Relaxed surfaces of HfTi5N6 (C2/m)

Miller indices refer to the conventional cell with roughly a = 5.3 Å, b = 9.2 Å, c = 5.3 Å, beta = 109.4°. A slab's termination, or an adsorbate's site, needn't be the most stable one. Unless it was free, the lattice is the bulk crystal's, which may come from another functional.

A (131) slab (4 Hf, 24 N and 20 Ti atoms), relaxed in RPBE:
48
Lattice="6.8563 0 0 -2.7293 8.2188 0 0 0 21.5715" pbc="T T F"
N 4.092 1.353 7.485
N 1.424 2.752 7.495
N -1.363 4.147 7.483
N 2.753 5.476 7.488
N 0.018 6.849 7.502
N -2.71 8.18 7.485
Hf -0.666 2.055 7.562
Ti 2.118 0.629 7.675
Ti 3.392 3.435 7.68
Ti 0.68 4.855 7.693
Ti -2.006 6.174 7.688
Ti 2.048 7.499 7.678
N 2.075 0.682 9.638
Ti 0.013 0.006 9.748
Ti 4.13 1.374 9.733
N -0.673 2.053 9.651
N 3.452 3.389 9.682
N 0.663 4.78 9.699
Hf 2.757 5.476 9.746
N -2.011 6.171 9.691
Ti 0.001 6.838 9.721
N 2.07 7.568 9.679
Ti 1.378 2.738 9.753
Ti -1.341 4.106 9.757
Hf 2.071 0.681 11.825
Ti 6.17 2.051 11.814
Ti 3.45 3.419 11.819
Ti 0.698 4.783 11.838
Ti -2.041 6.151 11.824
N 4.165 1.377 11.872
N 1.376 2.768 11.89
N -1.355 4.104 11.921
N 2.753 5.475 11.934
N 0.028 6.808 11.893
Ti 2.098 7.538 11.85
N 4.11 8.205 11.881
Ti 4.149 1.302 13.878
Ti 1.436 2.722 13.891
Ti 2.711 5.527 13.896
Ti 0.051 6.877 13.893
Ti 4.105 8.202 13.883
Hf -1.363 4.102 14.009
N 2.076 0.681 14.083
N -0.665 2.01 14.088
N 3.404 3.405 14.076
N 0.737 4.804 14.086
N -2.047 6.196 14.086
N 2.081 7.527 14.07

A (131) slab with CO added as an adsorbate (1 C, 4 Hf, 24 N, 1 O and 20 Ti atoms), relaxed in RPBE with the first 24 atoms held:
50
Lattice="6.8563 0 0 -2.7293 8.2188 0 0 0 21.5715" pbc="T T F"
N 4.092 1.353 6.235
N 1.424 2.752 6.245
N -1.363 4.147 6.233
N 2.753 5.476 6.238
N -2.71 8.18 6.235
Hf -0.666 2.055 6.312
N 0.018 6.849 6.252
Ti 2.118 0.629 6.425
Ti 3.392 3.435 6.43
Ti 0.68 4.855 6.443
Ti -2.006 6.174 6.438
Ti 2.048 7.499 6.428
N 2.075 0.682 8.388
N -0.673 2.053 8.401
N 3.452 3.389 8.432
N 0.663 4.78 8.449
N -2.011 6.171 8.441
N 2.07 7.568 8.429
Ti 0.013 0.006 8.498
Ti 4.13 1.374 8.483
Ti 1.378 2.738 8.503
Ti -1.341 4.106 8.507
Hf 2.757 5.476 8.496
Ti 0.001 6.838 8.471
Hf 2.068 0.685 10.567
N 4.164 1.379 10.63
Ti 6.156 2.095 10.585
N 1.383 2.772 10.643
Ti 3.491 3.439 10.598
Ti 0.663 4.77 10.612
Ti -2.018 6.109 10.59
Ti 2.104 7.537 10.584
N 4.109 8.206 10.625
N -1.349 4.103 10.65
N 2.751 5.476 10.685
N 0.032 6.812 10.651
Ti 4.158 1.302 12.629
Ti 1.443 2.714 12.642
Ti 2.709 5.534 12.644
Ti 0.045 6.891 12.644
Ti 4.107 8.206 12.62
N 2.077 0.684 12.829
N -0.662 1.997 12.813
N 3.393 3.405 12.805
N 0.758 4.814 12.816
N -2.044 6.214 12.805
N 2.084 7.529 12.815
Hf -1.357 4.106 12.889
C -1.329 4.091 15.233
O -1.307 4.069 16.39

A (131) slab with CO added as an adsorbate (1 C, 4 Hf, 24 N, 1 O and 20 Ti atoms), relaxed in RPBE with the first 24 atoms held:
50
Lattice="6.8563 0 0 -2.7293 8.2188 0 0 0 21.5715" pbc="T T F"
N 4.092 1.353 6.235
N 1.424 2.752 6.245
N -1.363 4.147 6.233
N 2.753 5.476 6.238
N -2.71 8.18 6.235
Hf -0.666 2.055 6.312
N 0.018 6.849 6.252
Ti 2.118 0.629 6.425
Ti 3.392 3.435 6.43
Ti 0.68 4.855 6.443
Ti -2.006 6.174 6.438
Ti 2.048 7.499 6.428
N 2.075 0.682 8.388
N -0.673 2.053 8.401
N 3.452 3.389 8.432
N 0.663 4.78 8.449
N -2.011 6.171 8.441
N 2.07 7.568 8.429
Ti 0.013 0.006 8.498
Ti 4.13 1.374 8.483
Ti 1.378 2.738 8.503
Ti -1.341 4.106 8.507
Hf 2.757 5.476 8.496
Ti 0.001 6.838 8.471
Hf 2.082 0.653 10.588
N 4.169 1.379 10.635
Ti -0.681 2.054 10.555
N 1.378 2.765 10.639
Ti 3.446 3.426 10.565
Ti 0.683 4.817 10.599
Ti -2.005 6.161 10.592
N 0.029 6.807 10.621
Ti 2.063 7.515 10.642
N 4.101 8.204 10.637
N -1.356 4.102 10.676
N 2.758 5.477 10.688
Ti 4.156 1.325 12.638
Ti 1.437 2.711 12.635
Ti 4.089 8.209 12.637
Ti 2.719 5.52 12.652
N 2.067 0.725 12.824
N -0.663 2.019 12.835
N 3.409 3.412 12.822
Hf -1.355 4.109 12.765
N 0.749 4.776 12.804
N 4.776 6.19 12.804
Ti 0.062 6.91 12.815
N 2.115 7.54 12.815
C 0.112 6.957 14.969
O 0.163 7.003 16.128
